Relaxed structures from a DFT study of Ge on Ir's site at the intrinsic stacking fault on (111) in Ir (Fm-3m)

They can include metastable forms and reference structures, such as a clean host or a free molecule. Learned potentials proposed many of the starting structures, and made any amorphous part.

A guest at one site (GeIr131), relaxed in r2SCAN:
132
Lattice="8.1569 -4.7094 0 0 9.4187 0 0 0 24.4309" pbc="T T T"
Ir 5.437 -3.138 2.214
Ir 1.359 -0.785 2.215
Ir 4.081 -0.786 2.218
Ir 6.796 -0.785 2.214
Ir 0 1.57 2.215
Ir 2.719 1.57 2.215
Ir 5.439 1.571 2.214
Ir 1.359 3.928 2.218
Ir 4.08 3.924 2.214
Ir 6.795 3.923 2.218
Ir 0.001 6.278 2.214
Ir 2.718 6.278 2.214
Ir 6.798 -3.925 4.432
Ir 2.719 -1.568 4.432
Ir 5.442 -1.572 4.442
Ir 1.359 0.785 4.439
Ir 4.077 0.784 4.432
Ir 6.797 0.785 4.432
Ir 0.001 3.139 4.432
Ir 2.718 3.139 4.432
Ir 5.434 3.137 4.442
Ir 1.359 5.499 4.442
Ir 4.078 5.494 4.432
Ir 0 7.85 4.432
Ir 6.79 -2.351 6.651
Ir 0.001 0 6.661
Ir 2.718 0 6.661
Ir 5.436 0.003 6.659
Ir 8.155 -0.003 6.659
Ir 1.359 2.354 6.661
Ir 4.085 2.359 6.651
Ir 6.801 2.355 6.659
Ir 2.721 4.706 6.659
Ir 5.44 4.713 6.659
Ir 1.359 7.056 6.651
Ir 4.075 7.064 6.659
Ir 5.438 -3.135 8.874
Ir 1.359 -0.784 8.879
Ir 4.071 -0.781 8.876
Ir 6.794 -0.787 8.874
Ir 0.001 1.569 8.879
Ir 2.718 1.569 8.879
Ir 5.437 1.574 8.874
Ir 1.359 3.916 8.876
Ir 4.082 3.922 8.874
Ir 6.805 3.929 8.876
Ir 0.004 6.278 8.874
Ir 2.715 6.278 8.874
Ir 2.729 -1.569 11.087
Ir 5.441 -1.572 11.089
Ge 1.359 0.785 11.123
Ir 4.083 0.776 11.087
Ir 6.797 0.785 11.089
Ir 0.006 3.148 11.087
Ir 2.713 3.148 11.087
Ir 5.435 3.138 11.089
Ir 8.147 3.141 11.087
Ir 1.359 5.498 11.089
Ir 4.078 5.494 11.089
Ir 6.793 5.485 11.087
Ir 5.439 -3.14 13.336
Ir 8.145 -3.132 13.316
Ir 4.075 -0.783 13.334
Ir 6.798 -0.786 13.336
Ir 2.731 1.577 13.316
Ir 5.437 1.569 13.336
Ir 1.359 3.921 13.334
Ir 4.077 3.924 13.336
Ir 6.801 3.926 13.334
Ir 0 6.28 13.336
Ir 2.719 6.28 13.336
Ir 1.359 8.62 13.316
Ir 2.721 -1.567 15.548
Ir 1.359 0.785 15.534
Ir 4.077 0.782 15.548
Ir 6.797 0.785 15.549
Ir 0.003 3.14 15.548
Ir 2.715 3.14 15.548
Ir 8.155 3.142 15.548
Ir 4.078 5.494 15.549
Ir 6.799 5.491 15.548
Ir 5.44 -1.571 15.552
Ir 5.436 3.138 15.552
Ir 1.359 5.497 15.552
Ir 4.077 -2.354 17.761
Ir 6.797 -2.355 17.764
Ir 0.002 0.001 17.76
Ir 2.717 0.001 17.76
Ir 5.437 0 17.761
Ir 1.359 2.353 17.76
Ir 4.079 2.355 17.764
Ir 6.798 2.356 17.761
Ir 0 4.708 17.761
Ir 2.719 4.708 17.761
Ir 5.439 4.71 17.761
Ir 1.359 7.064 17.764
Ir 5.438 -3.139 19.985
Ir 1.359 -0.784 19.987
Ir 4.078 -0.785 19.986
Ir 6.797 -0.785 19.985
Ir 0.001 1.569 19.987
Ir 2.718 1.569 19.987
Ir 5.438 1.57 19.985
Ir 1.359 3.924 19.986
Ir 4.079 3.925 19.985
Ir 6.798 3.925 19.986
Ir 0 6.279 19.985
Ir 2.719 6.279 19.985
Ir 6.797 -3.925 22.206
Ir 2.719 -1.57 22.206
Ir 5.437 -1.569 22.207
Ir 1.359 0.785 22.206
Ir 4.079 0.785 22.206
Ir 6.797 0.785 22.204
Ir 0 3.14 22.206
Ir 2.719 3.14 22.206
Ir 5.439 3.14 22.207
Ir 1.359 5.493 22.207
Ir 4.078 5.494 22.204
Ir 0 7.849 22.206
Ir 4.078 -2.354 24.427
Ir 6.797 -2.355 24.426
Ir 0.001 0.001 24.424
Ir 2.718 0.001 24.424
Ir 5.438 0 24.427
Ir 1.359 2.353 24.424
Ir 4.078 2.355 24.426
Ir 6.797 2.355 24.427
Ir 0 4.709 24.427
Ir 2.719 4.709 24.427
Ir 5.438 4.709 24.427
Ir 1.359 7.064 24.426

A guest at one site (GeIr131), relaxed in r2SCAN:
132
Lattice="8.1569 -4.7094 0 0 9.4187 0 0 0 24.4309" pbc="T T T"
Ir 5.438 -3.14 2.214
Ir 1.358 -0.785 2.211
Ir 4.079 -0.785 2.211
Ir 6.801 -0.787 2.223
Ir -0.001 1.569 2.211
Ir 2.719 1.57 2.217
Ir 5.439 1.569 2.211
Ir 1.36 3.925 2.211
Ir 4.078 3.925 2.211
Ir 6.793 3.922 2.223
Ir 0 6.279 2.214
Ir 2.719 6.284 2.223
Ir 6.8 -3.921 4.436
Ir 5.434 -1.569 4.436
Ir 8.154 -1.568 4.427
Ir 1.361 0.786 4.432
Ir 4.077 0.786 4.432
Ir 6.795 0.788 4.436
Ir 2.719 3.138 4.432
Ir 5.441 3.142 4.427
Ir 1.358 5.49 4.436
Ir 4.08 5.49 4.436
Ir 0.004 7.85 4.436
Ir 2.719 7.845 4.427
Ir 6.795 -2.351 6.659
Ir 0.004 0.002 6.663
Ir 2.719 -0.005 6.652
Ir 5.434 0.002 6.663
Ir 8.153 0.001 6.659
Ir 1.355 2.357 6.652
Ir 4.083 2.357 6.652
Ir 6.8 2.358 6.659
Ir 2.719 4.705 6.663
Ir 5.442 4.71 6.659
Ir 1.361 7.06 6.659
Ir 4.077 7.06 6.659
Ir 5.438 -3.14 8.874
Ir 1.364 -0.78 8.874
Ir 4.074 -0.78 8.874
Ir 6.798 -0.785 8.876
Ir 0.007 1.571 8.874
Ge 2.719 1.57 8.882
Ir 5.431 1.571 8.874
Ir 1.361 3.918 8.874
Ir 4.077 3.918 8.874
Ir 6.796 3.924 8.876
Ir 0 6.279 8.874
Ir 2.719 6.28 8.876
Ir 2.719 -1.563 11.087
Ir 5.439 -1.569 11.089
Ir 1.357 0.784 11.084
Ir 4.081 0.784 11.084
Ir 6.797 0.783 11.089
Ir 0.006 3.136 11.087
Ir 2.719 3.142 11.084
Ir 5.432 3.136 11.087
Ir 8.156 3.141 11.089
Ir 1.361 5.495 11.089
Ir 4.077 5.495 11.089
Ir 6.798 5.493 11.089
Ir 5.438 -3.14 13.333
Ir 8.156 -3.139 13.335
Ir 4.078 -0.786 13.335
Ir 6.795 -0.784 13.339
Ir 2.719 1.57 13.319
Ir 5.439 1.57 13.335
Ir 1.358 3.925 13.335
Ir 4.08 3.925 13.335
Ir 6.799 3.926 13.339
Ir 0 6.279 13.333
Ir 2.719 6.277 13.339
Ir 1.359 8.632 13.335
Ir 6.798 -3.923 15.547
Ir 5.436 -1.57 15.547
Ir 1.361 0.786 15.546
Ir 4.077 0.786 15.546
Ir 6.796 0.787 15.547
Ir 2.719 3.138 15.546
Ir 1.358 5.492 15.547
Ir 4.079 5.492 15.547
Ir 0.002 7.849 15.547
Ir 2.719 -1.57 15.553
Ir 0 3.14 15.553
Ir 5.438 3.14 15.553
Ir 4.078 -2.353 17.762
Ir 6.799 -2.355 17.762
Ir 0 0 17.761
Ir 2.719 0.001 17.763
Ir 5.438 0 17.761
Ir 1.361 2.354 17.763
Ir 4.077 2.354 17.763
Ir 6.796 2.354 17.762
Ir 0.001 4.708 17.762
Ir 2.719 4.709 17.761
Ir 5.437 4.708 17.762
Ir 1.36 7.065 17.762
Ir 5.438 -3.14 19.984
Ir 1.36 -0.786 19.986
Ir 4.078 -0.786 19.986
Ir 6.796 -0.784 19.988
Ir -0.001 1.57 19.986
Ir 2.719 1.57 19.987
Ir 5.439 1.57 19.986
Ir 1.359 3.925 19.986
Ir 4.079 3.925 19.986
Ir 6.798 3.925 19.988
Ir 0 6.279 19.984
Ir 2.719 6.278 19.988
Ir 6.798 -3.924 22.207
Ir 2.719 -1.57 22.207
Ir 5.437 -1.569 22.207
Ir 1.36 0.785 22.203
Ir 4.078 0.785 22.203
Ir 6.797 0.785 22.207
Ir 0 3.14 22.207
Ir 2.719 3.139 22.203
Ir 5.438 3.14 22.207
Ir 1.36 5.494 22.207
Ir 4.078 5.494 22.207
Ir 0 7.849 22.207
Ir 4.078 -2.355 24.425
Ir 6.797 -2.354 24.425
Ir -0.001 0 24.428
Ir 2.719 0 24.425
Ir 5.439 0 24.428
Ir 1.36 2.354 24.425
Ir 4.078 2.354 24.425
Ir 6.798 2.355 24.425
Ir -0.001 4.709 24.425
Ir 2.719 4.71 24.428
Ir 5.439 4.709 24.425
Ir 1.36 7.063 24.425

A guest at one site (GeIr131), relaxed in r2SCAN:
132
Lattice="8.1569 -4.7094 0 0 9.4187 0 0 0 24.4309" pbc="T T T"
Ir 4.082 -2.357 0.002
Ir 4.075 2.353 0.002
Ir 0 4.713 0.002
Ir 5.435 -3.138 2.207
Ir 1.358 -0.784 2.212
Ir 4.076 -0.781 2.216
Ir 6.795 -0.789 2.216
Ir 0 1.569 2.212
Ir 2.722 1.572 2.207
Ir 5.443 1.57 2.216
Ir 1.362 3.92 2.216
Ir 4.081 3.929 2.216
Ir 6.798 3.925 2.212
Ir 0 6.276 2.207
Ir 2.714 6.279 2.216
Ir 6.795 -3.923 4.428
Ir 2.716 -1.568 4.438
Ir 5.433 -1.57 4.435
Ir 1.362 0.786 4.428
Ir 4.08 0.789 4.435
Ir 6.8 0.781 4.435
Ir 0 3.136 4.438
Ir 2.723 3.139 4.435
Ir 5.441 3.142 4.438
Ir 1.357 5.491 4.435
Ir 4.077 5.498 4.435
Ir 0 7.846 4.428
Ir 4.078 -2.354 6.659
Ir 6.799 -2.357 6.659
Ge 0 0 6.651
Ir 2.716 0 6.659
Ir 5.438 0 6.659
Ir 1.358 2.352 6.659
Ir 4.079 2.355 6.659
Ir 6.799 2.357 6.659
Ir 0 4.709 6.659
Ir 2.719 4.709 6.659
Ir 5.441 4.709 6.659
Ir 1.358 7.067 6.659
Ir 5.442 -3.142 8.869
Ir 1.357 -0.784 8.879
Ir 4.08 -0.789 8.873
Ir 6.8 -0.782 8.873
Ir 0 1.567 8.879
Ir 2.715 1.568 8.869
Ir 5.434 1.571 8.873
Ir 1.357 3.928 8.873
Ir 4.077 3.92 8.873
Ir 6.8 3.926 8.879
Ir 0 6.284 8.869
Ir 2.723 6.28 8.873
Ir 6.797 -3.924 11.094
Ir 2.719 -1.57 11.096
Ir 5.442 -1.57 11.086
Ir 1.36 0.785 11.094
Ir 4.077 0.782 11.086
Ir 6.796 0.788 11.086
Ir 0 3.14 11.096
Ir 2.715 3.139 11.086
Ir 5.438 3.139 11.096
Ir 1.361 5.497 11.086
Ir 4.08 5.491 11.086
Ir 0 7.848 11.094
Ir 5.436 -3.139 13.337
Ir 1.362 -0.786 13.335
Ir 4.076 -0.786 13.333
Ir 6.8 -0.787 13.333
Ir 0 1.572 13.335
Ir 2.72 1.571 13.337
Ir 5.439 1.573 13.333
Ir 1.357 3.922 13.333
Ir 4.081 3.924 13.333
Ir 6.795 3.923 13.335
Ir 0 6.278 13.337
Ir 2.718 6.282 13.333
Ir 6.798 -3.925 15.548
Ir 2.72 -1.57 15.549
Ir 5.439 -1.569 15.546
Ir 1.359 0.785 15.548
Ir 4.078 0.784 15.546
Ir 6.797 0.786 15.546
Ir 0 3.141 15.549
Ir 2.718 3.14 15.546
Ir 5.437 3.139 15.549
Ir 1.36 5.495 15.546
Ir 4.079 5.493 15.546
Ir 0 7.849 15.548
Ir 4.078 -2.354 17.764
Ir 6.797 -2.355 17.763
Ir 0 0 17.762
Ir 2.719 0 17.763
Ir 5.438 0 17.761
Ir 1.359 2.354 17.763
Ir 4.079 2.355 17.764
Ir 6.798 2.355 17.763
Ir 0 4.709 17.764
Ir 2.719 4.709 17.761
Ir 5.438 4.71 17.763
Ir 1.359 7.064 17.763
Ir 5.438 -3.139 19.987
Ir 1.359 -0.785 19.984
Ir 4.079 -0.785 19.987
Ir 6.797 -0.785 19.987
Ir 0 1.569 19.984
Ir 2.719 1.57 19.987
Ir 5.438 1.57 19.987
Ir 1.36 3.925 19.987
Ir 4.078 3.924 19.987
Ir 6.798 3.925 19.984
Ir 0 6.279 19.987
Ir 2.719 6.279 19.987
Ir 6.798 -3.925 22.205
Ir 2.719 -1.57 22.208
Ir 5.437 -1.57 22.206
Ir 1.359 0.784 22.205
Ir 4.079 0.786 22.206
Ir 6.798 0.784 22.206
Ir 0 3.14 22.208
Ir 2.72 3.14 22.206
Ir 5.438 3.139 22.208
Ir 1.359 5.493 22.206
Ir 4.078 5.495 22.206
Ir 0 7.85 22.205
Ir 6.798 -2.354 24.422
Ir 0 0 24.427
Ir 2.719 -0.001 24.422
Ir 5.438 0 24.425
Ir 1.359 2.355 24.422
Ir 6.797 2.355 24.422
Ir 2.719 4.709 24.425
Ir 5.438 4.708 24.422
Ir 1.36 7.064 24.422

A guest at one site (GeIr131), relaxed in r2SCAN:
132
Lattice="8.1569 -4.7094 0 0 9.4187 0 0 0 24.4309" pbc="T T T"
Ir 0.005 0.003 -0.001
Ir 5.433 0.003 -0.001
Ir 2.719 4.704 -0.001
Ir 5.438 -3.14 2.215
Ir 1.362 -0.782 2.215
Ir 4.076 -0.782 2.215
Ir 6.798 -0.785 2.215
Ir 0.004 1.57 2.215
Ge 2.719 1.57 2.217
Ir 5.434 1.57 2.215
Ir 1.361 3.921 2.215
Ir 4.077 3.921 2.215
Ir 6.797 3.924 2.215
Ir 0 6.279 2.215
Ir 2.719 6.279 2.215
Ir 2.719 -1.565 4.431
Ir 5.443 -1.57 4.435
Ir 1.357 0.784 4.441
Ir 4.081 0.784 4.441
Ir 6.8 0.781 4.435
Ir 0.004 3.137 4.431
Ir 2.719 3.142 4.441
Ir 5.434 3.137 4.431
Ir 8.152 3.14 4.435
Ir 1.362 5.498 4.435
Ir 4.076 5.498 4.435
Ir 6.795 5.49 4.435
Ir 6.8 -2.359 6.658
Ir 4.081 -2.35 6.658
Ir 2.719 0.001 6.661
Ir 5.441 -0.002 6.667
Ir 1.36 2.354 6.661
Ir 4.078 2.354 6.661
Ir 6.794 2.35 6.658
Ir 0.005 4.709 6.658
Ir 2.719 4.713 6.667
Ir 5.433 4.709 6.658
Ir 8.154 4.708 6.667
Ir 1.357 7.069 6.658
Ir 5.438 -3.14 8.875
Ir 1.36 -0.785 8.878
Ir 4.078 -0.785 8.878
Ir 6.795 -0.783 8.867
Ir 0 1.571 8.878
Ir 2.719 1.57 8.871
Ir 5.438 1.571 8.878
Ir 1.359 3.924 8.878
Ir 4.079 3.924 8.878
Ir 6.8 3.926 8.867
Ir 0 6.279 8.875
Ir 2.719 6.276 8.867
Ir 6.797 -3.925 11.088
Ir 2.719 -1.57 11.085
Ir 5.439 -1.57 11.088
Ir 1.36 0.785 11.088
Ir 4.078 0.785 11.088
Ir 6.798 0.784 11.088
Ir 0 3.14 11.085
Ir 2.719 3.139 11.088
Ir 5.438 3.14 11.085
Ir 1.36 5.495 11.088
Ir 4.078 5.495 11.088
Ir -0.001 7.849 11.088
Ir 5.438 -3.14 13.331
Ir 1.359 -0.785 13.333
Ir 4.079 -0.785 13.333
Ir 6.797 -0.784 13.335
Ir -0.001 1.569 13.333
Ir 2.719 1.57 13.332
Ir 5.439 1.569 13.333
Ir 1.36 3.925 13.333
Ir 4.078 3.925 13.333
Ir 6.798 3.925 13.335
Ir 0 6.279 13.331
Ir 2.719 6.278 13.335
Ir 6.797 -3.925 15.549
Ir 2.719 -1.571 15.547
Ir 5.439 -1.57 15.549
Ir 1.36 0.785 15.544
Ir 4.077 0.785 15.544
Ir 6.798 0.784 15.549
Ir -0.001 3.14 15.547
Ir 2.719 3.138 15.544
Ir 5.439 3.14 15.547
Ir 1.36 5.495 15.549
Ir 4.078 5.495 15.549
Ir -0.001 7.849 15.549
Ir 6.797 -2.354 17.761
Ir 0 0 17.764
Ir 2.719 0 17.761
Ir 5.438 0 17.764
Ir 8.156 0 17.761
Ir 1.36 2.354 17.761
Ir 4.078 2.354 17.761
Ir 6.798 2.355 17.761
Ir 2.719 4.71 17.764
Ir 5.439 4.709 17.761
Ir 1.36 7.063 17.761
Ir 4.078 7.063 17.761
Ir 5.438 -3.14 19.985
Ir 1.359 -0.785 19.982
Ir 4.079 -0.785 19.982
Ir 6.801 -0.787 19.994
Ir 0 1.569 19.982
Ir 2.719 1.57 19.989
Ir 5.438 1.569 19.982
Ir 1.36 3.925 19.982
Ir 4.078 3.925 19.982
Ir 6.794 3.923 19.994
Ir 0 6.279 19.985
Ir 2.719 6.283 19.994
Ir 6.801 -3.92 22.207
Ir 5.433 -1.569 22.207
Ir 8.153 -1.568 22.197
Ir 1.361 0.786 22.204
Ir 4.077 0.786 22.204
Ir 6.794 0.789 22.207
Ir 2.719 3.138 22.204
Ir 5.442 3.142 22.197
Ir 1.357 5.489 22.207
Ir 4.081 5.489 22.207
Ir 0.005 7.85 22.207
Ir 2.719 7.845 22.197
Ir 6.796 -2.351 24.426
Ir 2.719 -0.002 24.421
Ir 8.153 -0.001 24.426
Ir 1.358 2.356 24.421
Ir 4.08 2.356 24.421
Ir 6.799 2.358 24.426
Ir 5.442 4.709 24.426
Ir 1.362 7.061 24.426
Ir 4.076 7.061 24.426

A guest at one site (GeIr131), relaxed in r2SCAN:
132
Lattice="8.1569 -4.7094 0 0 9.4187 0 0 0 24.4309" pbc="T T T"
Ir 5.442 -3.142 2.211
Ir 1.36 -0.785 2.222
Ir 4.08 -0.789 2.215
Ir 6.8 -0.782 2.215
Ir 0 1.571 2.222
Ir 2.715 1.567 2.211
Ir 5.433 1.571 2.215
Ir 1.356 3.928 2.215
Ir 4.077 3.92 2.215
Ir 6.797 3.924 2.222
Ir 0 6.284 2.211
Ir 2.723 6.28 2.215
Ir 6.798 -3.925 4.437
Ir 2.723 -1.572 4.443
Ir 5.443 -1.57 4.433
Ir 1.359 0.784 4.437
Ir 4.076 0.781 4.433
Ir 6.795 0.79 4.433
Ir 0 3.145 4.443
Ir 2.714 3.139 4.433
Ir 5.433 3.137 4.443
Ir 1.362 5.499 4.433
Ir 4.081 5.49 4.433
Ir 0 7.85 4.437
Ir 4.074 -2.352 6.652
Ir 6.797 -2.355 6.663
Ir 0 0 6.656
Ir 2.719 0 6.663
Ir 5.438 0 6.66
Ir 1.36 2.355 6.663
Ir 4.083 2.357 6.652
Ir 6.798 2.354 6.663
Ir 0 4.704 6.652
Ir 2.719 4.709 6.66
Ir 5.438 4.71 6.663
Ir 1.359 7.064 6.663
Ir 5.436 -3.139 8.871
Ir 1.359 -0.785 8.874
Ir 4.079 -0.786 8.874
Ir 6.798 -0.784 8.874
Ir 0 1.569 8.874
Ir 2.72 1.571 8.871
Ir 5.437 1.57 8.874
Ir 1.359 3.925 8.874
Ir 4.078 3.924 8.874
Ir 6.798 3.925 8.874
Ir 0 6.277 8.871
Ir 2.72 6.279 8.874
Ir 6.798 -3.925 11.089
Ir 2.718 -1.569 11.087
Ir 5.438 -1.57 11.087
Ir 1.359 0.784 11.089
Ir 4.078 0.785 11.087
Ir 6.798 0.785 11.087
Ir 0 3.139 11.087
Ir 2.719 3.139 11.087
Ir 5.439 3.14 11.087
Ir 1.359 5.495 11.087
Ir 4.079 5.494 11.087
Ir 0 7.85 11.089
Ir 5.439 -3.14 13.334
Ir 1.359 -0.784 13.332
Ir 4.078 -0.785 13.334
Ir 6.798 -0.785 13.334
Ir 0 1.569 13.332
Ir 2.718 1.569 13.334
Ir 5.438 1.57 13.334
Ir 1.359 3.924 13.334
Ir 4.079 3.924 13.334
Ir 6.798 3.925 13.332
Ir 0 6.28 13.334
Ir 2.719 6.28 13.334
Ir 6.798 -3.925 15.547
Ir 5.437 -1.57 15.547
Ir 1.359 0.785 15.547
Ir 4.079 0.786 15.547
Ir 6.798 0.784 15.547
Ir 2.72 3.14 15.547
Ir 1.359 5.493 15.547
Ir 4.078 5.495 15.547
Ir 0 7.85 15.547
Ir 2.72 -1.571 15.55
Ir 0 3.141 15.55
Ir 5.436 3.139 15.55
Ir 4.083 -2.357 17.77
Ir 6.798 -2.354 17.758
Ir 0 0 17.765
Ir 2.719 0 17.758
Ir 5.438 0 17.761
Ir 1.359 2.355 17.758
Ir 4.074 2.352 17.77
Ir 6.797 2.355 17.758
Ir 0 4.714 17.77
Ir 2.719 4.709 17.761
Ir 5.438 4.709 17.758
Ir 1.36 7.064 17.758
Ir 5.433 -3.137 19.978
Ir 1.359 -0.784 19.984
Ir 4.076 -0.781 19.988
Ir 6.795 -0.79 19.988
Ir 0 1.569 19.984
Ir 2.723 1.572 19.978
Ir 5.443 1.57 19.988
Ir 1.362 3.92 19.988
Ir 4.081 3.929 19.988
Ir 6.798 3.925 19.984
Ir 0 6.274 19.978
Ir 2.714 6.28 19.988
Ir 6.797 -3.924 22.2
Ir 2.715 -1.567 22.21
Ir 5.433 -1.571 22.206
Ir 1.36 0.785 22.2
Ir 4.08 0.789 22.206
Ir 6.8 0.782 22.206
Ir 0 3.135 22.21
Ir 2.723 3.139 22.206
Ir 5.442 3.142 22.21
Ir 1.356 5.491 22.206
Ir 4.077 5.499 22.206
Ir 0 7.848 22.2
Ir 4.078 -2.355 24.426
Ir 6.799 -2.358 24.426
Ge 0 0 24.426
Ir 2.715 0 24.426
Ir 5.438 0 24.426
Ir 1.358 2.351 24.426
Ir 4.078 2.355 24.426
Ir 6.799 2.358 24.426
Ir 0 4.709 24.426
Ir 2.719 4.709 24.426
Ir 5.442 4.709 24.426
Ir 1.358 7.067 24.426
